Relaxed structures from a DFT study of an adlayer of CH on Mo(111)

They can include metastable forms and reference structures, such as a clean host or a free molecule. Learned potentials proposed many of the starting structures, and made any amorphous part.

A slab (C16H16Mo84), relaxed in rev-vdW-DF2 with the first 42 atoms held:
116
Lattice="11.7814 0 0 -5.8907 10.203 0 0 0 27.5" pbc="T T F"
Mo 9.257 0.486 6
Mo 1.683 1.943 6
Mo 5.891 3.401 6
Mo -1.683 4.859 6
Mo 2.525 6.316 6
Mo 6.732 7.774 6
Mo -0.841 9.231 6
Mo 6.732 0.972 6.909
Mo -0.841 2.429 6.909
Mo 3.366 3.887 6.909
Mo 7.574 5.344 6.909
Mo 0 6.802 6.909
Mo 4.208 8.26 6.909
Mo -3.366 9.717 6.909
Mo 0 0 7.818
Mo 4.208 1.458 7.818
Mo 8.415 2.915 7.818
Mo 0.842 4.373 7.818
Mo 5.049 5.83 7.818
Mo -2.525 7.288 7.818
Mo 1.683 8.745 7.818
Mo 9.257 0.486 8.727
Mo 1.683 1.943 8.727
Mo 5.891 3.401 8.727
Mo -1.683 4.859 8.727
Mo 2.525 6.316 8.727
Mo 6.732 7.774 8.727
Mo -0.841 9.231 8.727
Mo 6.732 0.972 9.636
Mo -0.841 2.429 9.636
Mo 3.366 3.887 9.636
Mo 7.574 5.344 9.636
Mo 0 6.802 9.636
Mo 4.208 8.26 9.636
Mo -3.366 9.717 9.636
Mo 0 0 10.545
Mo 4.208 1.458 10.545
Mo 8.415 2.915 10.545
Mo 0.842 4.373 10.545
Mo 5.049 5.83 10.545
Mo -2.525 7.288 10.545
Mo 1.683 8.745 10.545
Mo 9.251 0.465 11.414
Mo 1.676 1.97 11.428
Mo 5.896 3.418 11.429
Mo -0.839 9.225 11.409
Mo -1.671 4.853 11.452
Mo 2.532 6.326 11.524
Mo 6.707 7.769 11.477
Mo 6.749 0.99 12.304
Mo -0.855 2.434 12.335
Mo 3.335 3.908 12.428
Mo 7.578 5.343 12.351
Mo 0.002 6.805 12.382
Mo -3.396 9.702 12.392
Mo 4.23 8.219 12.457
Mo -0.004 0.011 13.243
Mo 4.198 1.468 13.198
Mo 8.431 2.867 13.27
Mo 0.83 4.415 13.336
Mo 5.043 5.809 13.316
Mo -2.586 7.265 13.262
Mo 1.667 8.745 13.322
Mo 9.266 0.417 14.081
Mo 1.642 1.945 14.131
Mo 5.891 3.376 14.144
Mo -0.849 9.354 14.051
Mo -1.719 4.858 14.213
Mo 6.783 7.723 14.366
Mo 2.515 6.335 14.56
Mo 6.714 1.029 15.022
Mo -0.824 2.468 15.031
Mo 7.555 5.049 15.098
Mo -0.297 7.074 15.051
Mo -3.347 9.723 15.067
Mo 3.56 3.206 15.407
Mo 4.756 8.963 15.547
Mo 4.877 5.862 15.737
Mo 1.77 8.784 15.917
Mo 8.537 2.585 15.967
Mo 0.743 4.68 15.958
C -1.57 8.743 16.016
C 10.118 0.785 16.125
C 2.527 1.458 16.113
C 5.409 2.519 16.101
C 2.917 4.913 16.24
C -1.336 5.603 16.187
C 3.537 7.551 16.214
C -4.998 8.941 16.216
C 6.801 6.537 16.268
C 1.145 6.816 16.417
Mo -2.782 7.054 16.52
Mo 4.491 0.708 16.688
Mo 0.478 0.799 16.749
C 7.064 0.299 16.892
C -0.041 3.026 16.871
C 7.869 4.138 16.933
H 5.835 3.031 16.982
H -1.104 9.013 17.047
H 9.523 0.83 17.077
H 2.076 1.815 17.13
H -1.129 5.09 17.154
H -4.859 8.542 17.231
H 2.863 5.044 17.348
H 6.557 6.727 17.333
H 3.446 7.359 17.311
H 1.413 6.665 17.483
H -0.614 3.171 17.804
H 7.203 0.609 17.941
H 7.677 4.525 17.947
C -2.682 7.222 18.287
C 0.372 0.713 18.53
C 4.403 0.828 18.465
H -2.582 7.353 19.374
H 0.464 0.72 19.625
H 4.304 0.769 19.558

A slab (C16H16Mo84), relaxed in rev-vdW-DF2 with the first 42 atoms held:
116
Lattice="11.7814 0 0 -5.8907 10.203 0 0 0 27.5" pbc="T T F"
Mo 9.257 0.486 6
Mo 1.683 1.943 6
Mo 5.891 3.401 6
Mo -1.683 4.859 6
Mo 2.525 6.316 6
Mo 6.732 7.774 6
Mo -0.841 9.231 6
Mo 6.732 0.972 6.909
Mo -0.841 2.429 6.909
Mo 3.366 3.887 6.909
Mo 7.574 5.344 6.909
Mo 0 6.802 6.909
Mo 4.208 8.26 6.909
Mo -3.366 9.717 6.909
Mo 0 0 7.818
Mo 4.208 1.458 7.818
Mo 8.415 2.915 7.818
Mo 0.842 4.373 7.818
Mo 5.049 5.83 7.818
Mo -2.525 7.288 7.818
Mo 1.683 8.745 7.818
Mo 9.257 0.486 8.727
Mo 1.683 1.943 8.727
Mo 5.891 3.401 8.727
Mo -1.683 4.859 8.727
Mo 2.525 6.316 8.727
Mo 6.732 7.774 8.727
Mo -0.841 9.231 8.727
Mo 6.732 0.972 9.636
Mo -0.841 2.429 9.636
Mo 3.366 3.887 9.636
Mo 7.574 5.344 9.636
Mo 0 6.802 9.636
Mo 4.208 8.26 9.636
Mo -3.366 9.717 9.636
Mo 0 0 10.545
Mo 4.208 1.458 10.545
Mo 8.415 2.915 10.545
Mo 0.842 4.373 10.545
Mo 5.049 5.83 10.545
Mo -2.525 7.288 10.545
Mo 1.683 8.745 10.545
Mo 9.269 0.465 11.424
Mo 1.674 1.976 11.441
Mo 5.884 3.408 11.438
Mo -0.838 9.218 11.422
Mo -1.683 4.868 11.458
Mo 2.521 6.314 11.521
Mo 6.716 7.782 11.465
Mo 6.726 0.98 12.304
Mo -0.86 2.434 12.335
Mo 7.576 5.313 12.343
Mo 0.023 6.806 12.388
Mo 4.204 8.226 12.447
Mo -3.375 9.717 12.373
Mo 3.35 3.933 12.452
Mo 4.19 1.443 13.22
Mo 8.42 2.889 13.26
Mo 5.021 5.793 13.33
Mo -2.566 7.271 13.26
Mo 1.681 8.746 13.333
Mo 0.07 0.046 13.372
Mo 0.834 4.439 13.357
Mo 9.21 0.503 14.07
Mo 1.654 2.024 14.135
Mo -0.84 9.3 14.127
Mo 5.893 3.391 14.159
Mo -1.721 4.819 14.236
Mo 6.733 7.582 14.178
Mo 2.655 6.32 14.646
Mo 6.671 1.022 14.998
Mo -0.861 2.483 15.045
Mo 7.531 5.035 15.138
Mo -0.123 7.012 15.051
Mo 4.362 8.652 15.105
Mo -3.385 9.782 15.082
C 6.384 9.286 15.317
Mo 3.592 3.229 15.453
Mo -2.691 7.151 15.815
Mo 0.752 4.667 15.948
Mo 8.495 2.543 16.046
Mo 1.702 8.828 15.971
C 10.031 0.792 16.084
C 2.533 1.47 16.104
C 5.435 2.541 16.117
C -1.601 8.87 16.135
C -1.256 5.618 16.191
C 7.049 6.793 16.183
C 2.949 4.899 16.252
Mo 4.962 6.003 16.304
H 5.961 9.021 16.426
C 1.294 6.798 16.486
C 3.472 7.586 16.563
Mo 0.419 0.717 16.691
Mo 4.505 0.748 16.729
C 7.074 0.395 16.905
C -0.008 2.961 16.855
C 7.881 4.149 16.945
H 5.859 3.045 16.996
H 9.509 0.678 17.063
H 1.989 1.792 17.091
H -1.491 5.281 17.217
H 7.203 7.338 17.152
H -1.256 8.988 17.225
H 2.665 4.855 17.335
H 1.423 6.6 17.565
H 3.217 7.608 17.634
H 7.224 0.739 17.944
H -0.386 3.1 17.886
H 7.829 4.603 17.949
C 5.122 5.69 18.06
C 0.412 0.192 18.398
C 4.384 0.908 18.505
H 5.205 5.551 19.15
H -5.352 9.979 19.407
H 4.255 0.852 19.594

A slab (C18H18Mo84), relaxed in rev-vdW-DF2 with the first 42 atoms held:
120
Lattice="11.7814 0 0 -5.8907 10.203 0 0 0 27.5" pbc="T T F"
Mo 9.257 0.486 6
Mo 1.683 1.943 6
Mo 5.891 3.401 6
Mo -1.683 4.859 6
Mo 2.525 6.316 6
Mo 6.732 7.774 6
Mo -0.841 9.231 6
Mo 6.732 0.972 6.909
Mo -0.841 2.429 6.909
Mo 3.366 3.887 6.909
Mo 7.574 5.344 6.909
Mo 0 6.802 6.909
Mo 4.208 8.26 6.909
Mo -3.366 9.717 6.909
Mo 0 0 7.818
Mo 4.208 1.458 7.818
Mo 8.415 2.915 7.818
Mo 0.842 4.373 7.818
Mo 5.049 5.83 7.818
Mo -2.525 7.288 7.818
Mo 1.683 8.745 7.818
Mo 9.257 0.486 8.727
Mo 1.683 1.943 8.727
Mo 5.891 3.401 8.727
Mo -1.683 4.859 8.727
Mo 2.525 6.316 8.727
Mo 6.732 7.774 8.727
Mo -0.841 9.231 8.727
Mo 6.732 0.972 9.636
Mo -0.841 2.429 9.636
Mo 3.366 3.887 9.636
Mo 7.574 5.344 9.636
Mo 0 6.802 9.636
Mo 4.208 8.26 9.636
Mo -3.366 9.717 9.636
Mo 0 0 10.545
Mo 4.208 1.458 10.545
Mo 8.415 2.915 10.545
Mo 0.842 4.373 10.545
Mo 5.049 5.83 10.545
Mo -2.525 7.288 10.545
Mo 1.683 8.745 10.545
Mo 9.27 0.463 11.427
Mo 1.672 1.972 11.442
Mo 5.888 3.411 11.441
Mo -0.837 9.225 11.406
Mo -1.68 4.863 11.458
Mo 2.513 6.312 11.523
Mo 6.708 7.788 11.461
Mo 6.744 0.995 12.295
Mo -0.863 2.432 12.344
Mo 7.578 5.31 12.343
Mo 3.342 3.938 12.447
Mo 0.015 6.801 12.396
Mo 4.212 8.22 12.443
Mo -3.386 9.712 12.373
Mo 4.187 1.462 13.216
Mo 8.422 2.898 13.263
Mo 5.018 5.787 13.33
Mo -2.571 7.262 13.269
Mo 1.672 8.727 13.325
Mo 0.068 0.044 13.379
Mo 0.825 4.429 13.353
Mo -0.826 9.342 14.033
Mo 9.211 0.474 14.077
Mo 1.664 2.006 14.134
Mo 5.887 3.393 14.164
Mo -1.741 4.848 14.249
Mo 6.787 7.562 14.196
Mo 2.603 6.322 14.644
Mo 6.696 1.021 14.995
Mo -0.859 2.484 15.044
Mo 7.529 5.079 15.138
Mo -0.288 7.037 15.069
Mo 4.362 8.618 15.074
Mo -3.361 9.715 15.077
C 6.38 9.276 15.303
Mo 3.594 3.2 15.455
Mo 8.504 2.575 15.997
Mo 0.761 4.628 15.966
C -1.597 8.701 15.973
Mo 1.676 8.799 15.962
C 10.024 0.812 16.079
C 2.546 1.412 16.079
C 5.441 2.512 16.124
C 2.908 4.878 16.233
C -1.274 5.542 16.217
C 6.944 6.793 16.159
Mo 4.88 5.951 16.35
C 1.18 6.782 16.44
H 5.947 9.02 16.404
Mo -2.731 6.981 16.505
C 3.463 7.577 16.537
Mo 0.433 0.702 16.685
Mo 4.508 0.694 16.668
C 7.076 0.353 16.9
C 0.062 2.899 16.872
C 7.828 4.175 16.935
H 5.867 3.002 17.009
H -1.103 8.993 16.989
H 9.523 0.662 17.06
H 2.01 1.742 17.075
H -0.992 4.975 17.144
H 6.795 7.28 17.149
H 2.509 4.792 17.29
H 1.351 6.584 17.517
H 3.124 7.653 17.587
H 7.234 0.727 17.927
H -0.39 3 17.877
H 7.633 4.48 17.975
C 4.933 5.609 18.103
C 0.383 0.133 18.379
C 4.409 0.821 18.447
C -2.875 7.841 18.38
C -2.505 6.595 18.518
H -3.033 8.776 18.919
H 4.874 5.407 19.183
H -2.203 5.867 19.273
H -5.456 9.886 19.379
H 4.333 0.812 19.543
